Relaxed point defects in LaCrO3 (Pnma)

Each is one defect in a periodic cell, named by the atoms that it adds and removes. Nearby atoms may have rearranged, and its site needn't be the most stable one. Unless it was free, the lattice is the bulk crystal's, which may come from another functional.

One interstitial H atom (Cr4HLa4O12, net moment 1 μB), relaxed in r2SCAN with the lattice free:
21
Lattice="0.0838 0.0042 5.5414 -5.829 -0.0313 -11.1672 -0.1156 -7.8223 -5.5474" pbc="T T T"
La -5.687 -5.889 -13.946
Cr -5.822 -3.997 -11.167
O -5.699 -2.054 -10.765
O -4.264 -7.622 -10.208
O -4.227 -4.291 -9.936
Cr -2.972 -3.983 -8.361
O -3.045 -5.904 -7.959
O -4.67 -0.343 -7.362
O -4.537 -3.695 -7.172
La -3.132 -2.104 -5.616
La -2.638 -5.896 -5.546
O -1.317 -4.263 -4.019
O -1.164 -7.566 -3.914
H -4.359 -0.225 -3.81
O -2.777 -2.032 -3.208
Cr -2.732 -0.05 -2.696
O -1.604 -3.711 -1.247
O -1.662 -0.416 -1.002
O -0.142 -5.915 -0.419
Cr -0.058 -0.079 -0.069
La -0.219 -2.055 2.821
